Relaxed structures from a DFT study of these cases:
- atomic F on the Si-terminated tetragonal WSi2(112) surface; 1.2 F atoms/nm²
- subsurface interstitial F under the Si-terminated tetragonal WSi2(112) surface; 1.2 F atoms/nm²
- inward diffusion of F at the Si-terminated tetragonal WSi2(112) surface; 1.2 F atoms/nm²
- outward diffusion of F at the Si-terminated tetragonal WSi2(112) surface; 1.2 F atoms/nm²
- the transition state for diffusion of F into the Si-terminated tetragonal WSi2(112) surface; 1.2 F atoms/nm²

They can include metastable forms, forms that only their symmetry keeps from distorting, and reference structures, such as a clean host or a free molecule. Many lattices were held, and may come from another functional. Learned potentials proposed many of the starting structures, and made any amorphous part.

A slab (1 F, 48 Si and 20 W atoms), relaxed in rev-vdW-DF2 with the first 20 atoms held:
69
Lattice="9.1245 0 0 -4.5622 9.0855 0 0 0 24" pbc="T T F"
Si 2.281 3.577 5.5
Si 6.843 3.577 5.5
Si -2.281 8.12 5.5
Si 2.281 8.12 5.5
Si 0 2.423 6.17
Si 4.562 2.423 6.17
Si 0 6.966 6.17
Si 4.562 6.966 6.17
W 2.281 1.302 6.821
W 6.843 1.302 6.821
W -2.281 5.844 6.821
W 2.281 5.844 6.821
Si 0 0.18 7.473
Si 4.562 0.18 7.473
Si 0 4.723 7.473
Si 4.562 4.723 7.473
Si 2.281 3.569 8.143
Si 6.843 3.569 8.143
Si -2.281 8.111 8.143
Si 2.281 8.111 8.143
W 0 2.438 8.811
W 4.562 2.438 8.812
W 0 6.98 8.812
W 4.562 6.98 8.812
Si 2.28 1.303 9.419
Si 6.843 1.302 9.418
Si -2.282 5.844 9.418
Si 2.28 5.845 9.42
Si 0.002 0.158 10.113
Si 4.563 0.158 10.113
Si 0.001 4.699 10.111
Si 4.565 4.699 10.111
W 2.281 3.572 10.76
W 6.844 3.57 10.763
W -2.282 8.112 10.755
W 2.282 8.112 10.76
Si 0.001 2.448 11.465
Si 4.564 2.448 11.465
Si 0.003 6.99 11.463
Si 4.561 6.987 11.461
Si 2.282 1.297 12.101
Si 6.845 1.293 12.102
Si -2.278 5.841 12.097
Si 2.282 5.839 12.104
W 0.008 0.161 12.731
W 4.557 0.162 12.729
W 0.001 4.704 12.74
W 4.563 4.703 12.741
Si 2.29 3.55 13.335
Si 6.846 3.552 13.333
Si -2.275 8.098 13.34
Si 2.283 8.093 13.346
Si 4.558 7.012 14.247
Si -0.019 2.463 14.261
Si 4.561 2.463 14.279
Si -0.005 7.015 14.251
W 6.844 1.271 14.647
W 2.286 1.265 14.671
W -2.276 5.815 14.652
W 2.287 5.81 14.668
Si -0.028 0.192 15.357
Si 4.547 0.187 15.356
Si -0.044 4.745 15.362
Si 4.55 4.74 15.358
Si 2.072 3.483 15.814
Si -2.422 8.013 15.842
Si 2.167 8.045 15.842
Si 6.665 3.465 15.942
F 6.73 3.525 17.575

A slab (1 F, 48 Si and 20 W atoms), relaxed in rev-vdW-DF2 with the first 20 atoms held:
69
Lattice="9.1245 0 0 -4.5622 9.0855 0 0 0 24" pbc="T T F"
Si 2.281 3.577 5.5
Si 6.843 3.577 5.5
Si -2.281 8.12 5.5
Si 2.281 8.12 5.5
Si 0 2.423 6.17
Si 4.562 2.423 6.17
Si 0 6.966 6.17
Si 4.562 6.966 6.17
W 2.281 1.302 6.821
W 6.843 1.302 6.821
W -2.281 5.844 6.821
W 2.281 5.844 6.821
Si 0 0.18 7.473
Si 4.562 0.18 7.473
Si 0 4.723 7.473
Si 4.562 4.723 7.473
Si 2.281 3.569 8.143
Si 6.843 3.569 8.143
Si -2.281 8.111 8.143
Si 2.281 8.111 8.143
W 0 2.439 8.798
W 4.562 2.441 8.829
W 0 6.982 8.811
W 4.562 6.973 8.812
Si 2.285 1.298 9.428
Si 6.84 1.298 9.428
Si -2.282 5.848 9.424
Si 2.281 5.849 9.423
Si 0.002 0.132 10.082
Si 4.564 0.151 10.117
Si 0.002 4.716 10.124
Si 4.563 4.697 10.111
W 2.273 3.567 10.789
W 6.854 3.567 10.789
W -2.279 8.121 10.768
W 2.281 8.12 10.768
Si 0.001 2.39 11.327
Si 4.563 2.42 11.455
Si 0.001 6.992 11.461
Si 4.563 6.983 11.464
Si -2.256 5.843 12.096
Si 2.26 5.843 12.097
Si 2.248 1.302 12.159
Si 6.881 1.304 12.162
W 0.001 0.079 12.706
W 4.564 0.165 12.747
W 4.565 4.689 12.727
W 0.002 4.763 12.71
Si 2.388 3.55 13.365
Si 6.739 3.551 13.367
Si -2.274 8.09 13.376
Si 2.279 8.091 13.376
F 0.003 2.81 13.709
Si 4.562 6.94 14.157
Si 0 7.035 14.171
Si 4.565 2.454 14.286
W 2.312 1.239 14.747
W 6.82 1.241 14.748
W -2.264 5.782 14.684
W 2.271 5.779 14.685
Si -0.014 0.029 15.28
Si 4.556 0.135 15.383
Si 4.563 4.772 15.363
Si 0.002 2.433 15.452
Si 0.002 4.938 15.478
Si 2.418 3.472 15.929
Si 6.676 3.472 15.933
Si -2.336 7.984 15.932
Si 2.185 7.981 15.931

A slab (1 F, 48 Si and 20 W atoms), relaxed in rev-vdW-DF2 with the first 20 atoms held:
69
Lattice="9.1245 0 0 -4.5622 9.0855 0 0 0 24" pbc="T T F"
Si 2.281 3.577 5.5
Si 6.843 3.577 5.5
Si -2.281 8.12 5.5
Si 2.281 8.12 5.5
Si 0 2.423 6.17
Si 4.562 2.423 6.17
Si 0 6.966 6.17
Si 4.562 6.966 6.17
W 2.281 1.302 6.821
W 6.843 1.302 6.821
W -2.281 5.844 6.821
W 2.281 5.844 6.821
Si 0 0.18 7.473
Si 4.562 0.18 7.473
Si 0 4.723 7.473
Si 4.562 4.723 7.473
Si 2.281 3.569 8.143
Si 6.843 3.569 8.143
Si -2.281 8.111 8.143
Si 2.281 8.111 8.143
W 4.579 2.461 8.819
W 0.006 6.989 8.828
W 4.549 6.971 8.816
W 0.001 2.421 8.861
Si 2.322 1.318 9.354
Si 6.815 1.314 9.433
Si -2.285 5.821 9.415
Si 2.276 5.857 9.439
Si 8.993 0.11 9.98
Si 4.555 0.176 10.139
Si 0.019 4.708 10.131
Si 4.546 4.732 10.137
W -2.2 8.012 10.689
W 2.287 3.595 10.812
W 6.847 3.595 10.779
W 2.27 8.125 10.803
Si 4.668 2.485 11.415
Si -0.088 2.533 11.531
Si -0.007 6.984 11.496
Si 4.587 7.052 11.524
F 1.533 0.597 11.68
Si 6.819 1.304 12.144
Si -2.303 5.857 12.132
Si 2.28 5.87 12.137
Si 2.684 1.697 12.415
W 4.569 0.137 12.771
W -0.014 4.748 12.793
W 4.544 4.723 12.773
W 8.99 0.202 12.954
Si 6.813 3.574 13.405
Si 2.267 8.097 13.433
Si 2.197 3.703 13.51
Si -2.295 8.072 13.493
Si -0.013 2.5 14.312
Si -0.035 7.019 14.308
Si 4.518 7.034 14.317
Si 4.555 2.535 14.438
W 6.818 1.294 14.718
W -2.309 5.818 14.72
W 2.253 1.293 14.779
W 2.257 5.855 14.751
Si 4.495 0.193 15.413
Si -0.018 4.755 15.422
Si 4.549 4.762 15.425
Si -0.077 0.21 15.53
Si 6.951 3.493 15.943
Si 2.31 3.524 16.024
Si -2.572 8.01 15.992
Si 2.033 8.063 15.983

A slab (1 F, 48 Si and 20 W atoms), relaxed in rev-vdW-DF2 with the first 20 atoms held:
69
Lattice="9.1245 0 0 -4.5622 9.0855 0 0 0 24" pbc="T T F"
Si 2.281 3.577 5.5
Si 6.843 3.577 5.5
Si -2.281 8.12 5.5
Si 2.281 8.12 5.5
Si 0 2.423 6.17
Si 4.562 2.423 6.17
Si 0 6.966 6.17
Si 4.562 6.966 6.17
W 2.281 1.302 6.821
W 6.843 1.302 6.821
W -2.281 5.844 6.821
W 2.281 5.844 6.821
Si 0 0.18 7.473
Si 4.562 0.18 7.473
Si 0 4.723 7.473
Si 4.562 4.723 7.473
Si 2.281 3.569 8.143
Si 6.843 3.569 8.143
Si -2.281 8.111 8.143
Si 2.281 8.111 8.143
W -0.025 2.454 8.813
W 4.587 2.452 8.814
W -0.007 6.968 8.855
W 4.57 6.965 8.853
Si -2.28 5.786 9.31
Si 6.842 1.279 9.424
Si 2.28 1.353 9.387
Si 2.281 5.816 9.433
Si 0.017 0.171 10.099
Si 4.547 0.166 10.102
Si -0.022 4.682 10.166
Si 4.588 4.681 10.162
W -2.289 8.321 10.622
W 6.844 3.474 10.801
W 2.282 3.559 10.796
W 2.287 8.092 10.769
Si 0.011 2.386 11.495
Si 4.556 2.386 11.495
Si 0.167 6.95 11.497
Si 4.425 6.956 11.493
F -2.234 6.578 11.611
Si 6.846 1.206 12.13
Si 2.284 1.259 12.124
Si 2.29 5.76 12.156
Si -2.284 5.249 12.518
W 0.037 0.063 12.757
W 4.532 0.06 12.753
W 0.049 4.589 12.82
W 4.524 4.591 12.816
Si 2.282 3.46 13.432
Si 2.287 8.006 13.407
Si 6.857 3.279 13.618
Si -2.283 8.077 13.599
Si 4.547 2.374 14.343
Si -0.014 6.905 14.341
Si 0.018 2.373 14.361
Si 4.573 6.91 14.356
W 6.847 1.114 14.739
W 2.289 1.208 14.727
W 2.287 5.726 14.721
W -2.276 5.702 14.856
Si 0.007 0.073 15.396
Si 4.532 0.073 15.391
Si 0.003 4.613 15.474
Si 4.537 4.61 15.467
Si 2.197 3.41 15.991
Si 2.174 7.91 15.969
Si 6.713 3.361 16.121
Si -2.361 7.992 16.113

A slab (1 F, 48 Si and 20 W atoms), relaxed in rev-vdW-DF2 with the first 20 atoms held:
69
Lattice="9.1245 0 0 -4.5622 9.0855 0 0 0 24" pbc="T T F"
Si 2.281 3.577 5.5
Si 6.843 3.577 5.5
Si -2.281 8.12 5.5
Si 2.281 8.12 5.5
Si 0 2.423 6.17
Si 4.562 2.423 6.17
Si 0 6.966 6.17
Si 4.562 6.966 6.17
W 2.281 1.302 6.821
W 6.843 1.302 6.821
W -2.281 5.844 6.821
W 2.281 5.844 6.821
Si 0 0.18 7.473
Si 4.562 0.18 7.473
Si 0 4.723 7.473
Si 4.562 4.723 7.473
Si 2.281 3.569 8.143
Si 6.843 3.569 8.143
Si -2.281 8.111 8.143
Si 2.281 8.111 8.143
W 0.005 2.434 8.829
W 4.564 2.438 8.816
W -0.015 6.988 8.832
W 4.571 6.983 8.816
Si 2.285 1.299 9.427
Si 6.844 1.295 9.412
Si -2.28 5.844 9.427
Si 2.278 5.842 9.415
Si -0.003 0.153 10.108
Si 4.567 0.163 10.115
Si 0.006 4.702 10.124
Si 4.573 4.693 10.12
W 2.299 3.573 10.77
W 6.858 3.563 10.762
W -2.271 8.115 10.813
W 2.282 8.111 10.762
Si 4.518 6.965 11.413
Si 0.014 2.43 11.472
Si 4.578 2.451 11.459
Si -0.02 7.005 11.497
Si 2.345 1.338 12.143
Si 6.833 1.285 12.082
Si -2.263 5.762 12.104
Si 2.27 5.836 12.093
W 0.044 0.118 12.746
W 4.632 0.199 12.727
W 0.009 4.681 12.733
W 4.578 4.72 12.763
F -2.64 8.065 12.918
Si 6.863 3.501 13.361
Si 2.283 3.56 13.36
Si 2.315 8.087 13.377
Si 4.581 2.46 14.218
Si 4.582 6.932 14.175
Si -0.03 6.959 14.158
Si 0.022 2.493 14.31
W 6.881 1.246 14.636
W 2.281 5.808 14.635
W 2.272 1.3 14.7
W -2.25 5.644 14.727
Si 0.017 0.144 15.374
Si 4.538 0.253 15.355
Si 0.068 4.711 15.376
Si -2.113 7.968 15.418
Si 4.563 4.729 15.474
Si 7.021 3.421 15.903
Si 2.459 3.457 15.872
Si 1.913 8.035 15.925
Si 3.962 6.99 16.689

A slab (1 F, 48 Si and 20 W atoms), relaxed in rev-vdW-DF2 with the first 20 atoms held:
69
Lattice="9.1245 0 0 -4.5622 9.0855 0 0 0 24" pbc="T T F"
Si 2.281 3.577 5.5
Si 6.843 3.577 5.5
Si -2.281 8.12 5.5
Si 2.281 8.12 5.5
Si 0 2.423 6.17
Si 4.562 2.423 6.17
Si 0 6.966 6.17
Si 4.562 6.966 6.17
W 2.281 1.302 6.821
W 6.843 1.302 6.821
W -2.281 5.844 6.821
W 2.281 5.844 6.821
Si 0 0.18 7.473
Si 4.562 0.18 7.473
Si 0 4.723 7.473
Si 4.562 4.723 7.473
Si 2.281 3.569 8.143
Si 6.843 3.569 8.143
Si -2.281 8.111 8.143
Si 2.281 8.111 8.143
W 0 2.442 8.791
W 4.563 2.43 8.805
W 0 6.982 8.826
W 4.561 6.984 8.804
Si 2.282 1.302 9.421
Si 6.842 1.301 9.421
Si -2.28 5.841 9.434
Si 2.28 5.841 9.433
Si 4.563 0.15 10.112
Si 0.002 0.168 10.122
Si 0.002 4.701 10.121
Si 4.565 4.684 10.089
W 2.286 3.577 10.758
W 6.84 3.577 10.757
W -2.28 8.103 10.789
W 2.281 8.103 10.79
Si 0 2.442 11.401
Si 4.563 6.931 11.375
Si 4.563 2.439 11.458
Si 0 6.965 11.478
Si 2.27 1.306 12.087
Si 6.857 1.304 12.086
Si -2.315 5.85 12.18
Si 2.318 5.85 12.179
W 0.002 0.207 12.646
W 4.564 0.151 12.716
W 4.564 4.625 12.701
W 0.002 4.68 12.739
Si 2.256 3.547 13.373
Si 6.87 3.545 13.37
Si -2.183 8.117 13.384
Si 2.184 8.115 13.388
F 4.559 7.554 13.937
Si 0.004 2.344 13.974
Si 4.565 2.393 14.156
Si 0.002 7 14.38
W 2.302 1.282 14.69
W 6.832 1.281 14.689
W -2.228 5.778 14.764
W 2.231 5.777 14.761
Si 4.561 4.697 15.228
Si 4.564 0.197 15.344
Si 0.001 4.603 15.38
Si 4.554 7.05 15.646
Si 2.451 3.47 15.919
Si 6.649 3.468 15.913
Si -2.366 8.064 15.883
Si 2.334 8.063 15.896
Si 0.003 2.172 16.31

A slab (1 F, 48 Si and 20 W atoms), relaxed in rev-vdW-DF2 with the first 20 atoms held:
69
Lattice="9.1245 0 0 -4.5622 9.0855 0 0 0 24" pbc="T T F"
Si 2.281 3.577 5.5
Si 6.843 3.577 5.5
Si -2.281 8.12 5.5
Si 2.281 8.12 5.5
Si 0 2.423 6.17
Si 4.562 2.423 6.17
Si 0 6.966 6.17
Si 4.562 6.966 6.17
W 2.281 1.302 6.821
W 6.843 1.302 6.821
W -2.281 5.844 6.821
W 2.281 5.844 6.821
Si 0 0.18 7.473
Si 4.562 0.18 7.473
Si 0 4.723 7.473
Si 4.562 4.723 7.473
Si 2.281 3.569 8.143
Si 6.843 3.569 8.143
Si -2.281 8.111 8.143
Si 2.281 8.111 8.143
W -0.002 2.438 8.808
W 4.564 2.44 8.811
W 0.001 6.979 8.819
W 4.561 6.977 8.81
Si 2.281 1.297 9.418
Si 6.841 1.298 9.415
Si -2.282 5.841 9.42
Si 2.28 5.841 9.42
Si 4.562 0.145 10.107
Si 0.003 0.152 10.107
Si -0.002 4.705 10.108
Si 4.562 4.698 10.141
W 2.283 3.564 10.766
W 6.838 3.571 10.777
W -2.281 8.113 10.782
W 2.285 8.111 10.765
Si 0.006 2.442 11.4
Si 4.554 2.424 11.419
Si 4.572 6.97 11.401
Si -0.008 6.987 11.469
Si 2.28 1.276 12.107
Si 6.844 1.292 12.103
Si 2.279 5.848 12.112
Si -2.287 5.862 12.118
W 4.572 0.147 12.727
W -0.004 0.162 12.727
W 0.008 4.709 12.72
W 4.554 4.681 12.753
Si 2.205 3.575 13.366
Si 6.907 3.594 13.373
Si 2.283 8.11 13.38
Si -2.277 8.14 13.579
Si 4.57 6.92 13.932
Si 4.58 2.306 14.004
Si -0.039 2.446 13.975
Si -0.03 7.005 14.284
W 6.881 1.285 14.678
W 2.229 1.359 14.681
W -2.284 5.788 14.659
W 2.281 5.874 14.688
Si 0.035 0.012 15.373
Si 4.42 0.202 15.396
Si 0.004 4.803 15.448
Si 5.949 3.603 15.626
Si 3.276 3.691 15.563
Si 2.038 8.077 15.984
Si 4.58 6.671 16.217
Si 0.149 2.343 16.298
F 1.952 8.161 17.616

A slab (1 F, 48 Si and 20 W atoms), relaxed in rev-vdW-DF2 with the first 20 atoms held:
69
Lattice="9.1245 0 0 -4.5622 9.0855 0 0 0 24" pbc="T T F"
Si 2.281 3.577 5.5
Si 6.843 3.577 5.5
Si -2.281 8.12 5.5
Si 2.281 8.12 5.5
Si 0 2.423 6.17
Si 4.562 2.423 6.17
Si 0 6.966 6.17
Si 4.562 6.966 6.17
W 2.281 1.302 6.821
W 6.843 1.302 6.821
W -2.281 5.844 6.821
W 2.281 5.844 6.821
Si 0 0.18 7.473
Si 4.562 0.18 7.473
Si 0 4.723 7.473
Si 4.562 4.723 7.473
Si 2.281 3.569 8.143
Si 6.843 3.569 8.143
Si -2.281 8.111 8.143
Si 2.281 8.111 8.143
W 0 2.436 8.812
W 4.562 2.436 8.813
W 0 6.981 8.814
W 4.562 6.983 8.81
Si 2.28 1.299 9.417
Si 6.844 1.299 9.417
Si -2.281 5.844 9.417
Si 2.28 5.844 9.417
Si 0.001 0.163 10.138
Si 4.563 0.156 10.112
Si 0.002 4.698 10.109
Si 4.565 4.699 10.11
W 2.288 3.569 10.757
W 6.842 3.57 10.756
W -2.276 8.111 10.763
W 2.279 8.109 10.763
Si 4.559 6.983 11.443
Si -0.001 2.447 11.455
Si 4.561 2.44 11.459
Si -0.003 6.99 11.468
Si 2.277 1.294 12.094
Si 6.849 1.302 12.099
Si -2.269 5.838 12.097
Si 2.281 5.837 12.099
W 0.005 0.166 12.73
W 4.566 0.162 12.739
W 0.004 4.703 12.73
W 4.569 4.713 12.729
Si 2.284 3.548 13.342
Si 6.842 3.553 13.346
Si -2.283 8.109 13.345
Si 2.25 8.111 13.329
Si 0.018 2.429 14.198
Si 4.626 6.973 14.151
Si 4.581 2.461 14.251
Si 0.027 7.002 14.289
W 2.282 1.26 14.656
W 6.845 1.283 14.659
W -2.274 5.805 14.665
W 2.294 5.792 14.654
Si 0.054 4.72 15.349
Si 4.612 4.727 15.346
Si 4.626 0.189 15.381
Si 2.86 8.007 15.682
Si 0.081 0.508 15.82
Si 2.502 3.476 15.837
Si 7.084 3.478 15.845
Si -2.104 8.036 15.807
F 0.081 0.876 17.432

A slab (1 F, 48 Si and 20 W atoms), relaxed in rev-vdW-DF2 with the first 20 atoms held:
69
Lattice="9.1245 0 0 -4.5622 9.0855 0 0 0 24" pbc="T T F"
Si 2.281 3.577 5.5
Si 6.843 3.577 5.5
Si -2.281 8.12 5.5
Si 2.281 8.12 5.5
Si 0 2.423 6.17
Si 4.562 2.423 6.17
Si 0 6.966 6.17
Si 4.562 6.966 6.17
W 2.281 1.302 6.821
W 6.843 1.302 6.821
W -2.281 5.844 6.821
W 2.281 5.844 6.821
Si 0 0.18 7.473
Si 4.562 0.18 7.473
Si 0 4.723 7.473
Si 4.562 4.723 7.473
Si 2.281 3.569 8.143
Si 6.843 3.569 8.143
Si -2.281 8.111 8.143
Si 2.281 8.111 8.143
W 0.046 2.468 8.739
W 4.551 2.448 8.816
W 0.008 6.988 8.831
W 4.569 6.973 8.822
Si 6.778 1.277 9.369
Si -2.277 5.839 9.436
Si 2.29 5.856 9.431
Si 2.26 1.316 9.46
Si 0.03 0.073 10.095
Si 4.564 0.155 10.122
Si 4.547 4.704 10.113
Si 0.038 4.758 10.128
F -0.551 2.372 10.821
W 2.318 3.584 10.794
W 6.801 3.612 10.809
W -2.256 8.103 10.791
W 2.296 8.138 10.786
Si 4.584 2.435 11.483
Si 0.024 7.003 11.482
Si 4.578 6.978 11.496
Si 2.39 1.216 12.094
Si -2.26 5.849 12.138
Si 2.306 5.848 12.122
Si 6.814 1.249 12.23
Si 0.419 2.466 12.354
W 4.607 4.678 12.748
W 0.031 0.079 12.823
W 4.593 0.138 12.79
W 0.025 4.798 12.796
Si 6.926 3.538 13.399
Si -2.258 8.078 13.426
Si 2.318 8.073 13.42
Si 2.389 3.591 13.467
Si 4.601 2.458 14.296
Si 0.017 7.029 14.306
Si 4.588 6.965 14.274
W 2.301 1.276 14.703
W -2.245 5.791 14.719
W 2.301 5.793 14.722
W 6.861 1.245 14.775
Si 0.011 2.467 14.848
Si 0.018 0.082 15.438
Si 4.547 0.177 15.426
Si 4.573 4.737 15.385
Si 0.024 4.782 15.441
Si 6.656 3.483 15.948
Si 2.369 3.481 16.032
Si -2.344 8.013 15.972
Si 2.155 8.002 15.961

A slab (1 F, 48 Si and 20 W atoms), relaxed in rev-vdW-DF2 with the first 20 atoms held:
69
Lattice="9.1245 0 0 -4.5622 9.0855 0 0 0 24" pbc="T T F"
Si 2.281 3.577 5.5
Si 6.843 3.577 5.5
Si -2.281 8.12 5.5
Si 2.281 8.12 5.5
Si 0 2.423 6.17
Si 4.562 2.423 6.17
Si 0 6.966 6.17
Si 4.562 6.966 6.17
W 2.281 1.302 6.821
W 6.843 1.302 6.821
W -2.281 5.844 6.821
W 2.281 5.844 6.821
Si 0 0.18 7.473
Si 4.562 0.18 7.473
Si 0 4.723 7.473
Si 4.562 4.723 7.473
Si 2.281 3.569 8.143
Si 6.843 3.569 8.143
Si -2.281 8.111 8.143
Si 2.281 8.111 8.143
W 0.024 6.995 8.814
W 4.537 6.997 8.813
W -0.007 2.426 8.856
W 4.57 2.422 8.853
Si 6.844 1.243 9.309
Si 2.282 1.274 9.432
Si 2.28 5.822 9.424
Si -2.282 5.896 9.388
Si -0.015 4.71 10.103
Si 4.58 4.714 10.099
Si -0.021 0.14 10.165
Si 4.589 0.14 10.162
W 6.836 3.779 10.624
W 2.286 3.551 10.769
W 2.283 8.018 10.8
W -2.28 8.102 10.796
Si 0.166 2.408 11.498
Si 4.424 2.413 11.492
Si -0.004 6.93 11.494
Si 4.574 6.93 11.494
F 6.884 2.033 11.608
Si -2.277 5.802 12.124
Si 2.284 5.75 12.13
Si 2.291 1.217 12.156
Si 6.844 0.707 12.52
W 0.051 0.046 12.821
W 4.525 0.049 12.815
W -0.029 4.604 12.753
W 4.6 4.606 12.757
Si 2.289 3.463 13.406
Si -2.275 8.003 13.432
Si 6.843 3.534 13.595
Si 2.296 7.824 13.623
Si -0.012 2.365 14.341
Si -0.014 6.919 14.339
Si 4.576 2.369 14.353
Si 4.581 6.915 14.355
W 2.289 1.183 14.721
W 2.286 5.657 14.738
W -2.27 5.75 14.726
W 6.851 1.16 14.857
Si -0.029 4.62 15.393
Si 4.569 4.62 15.397
Si -0.002 0.074 15.475
Si 4.531 0.072 15.466
Si 2.154 3.365 15.967
Si -2.412 7.948 15.99
Si 6.747 3.447 16.11
Si 2.095 7.898 16.125
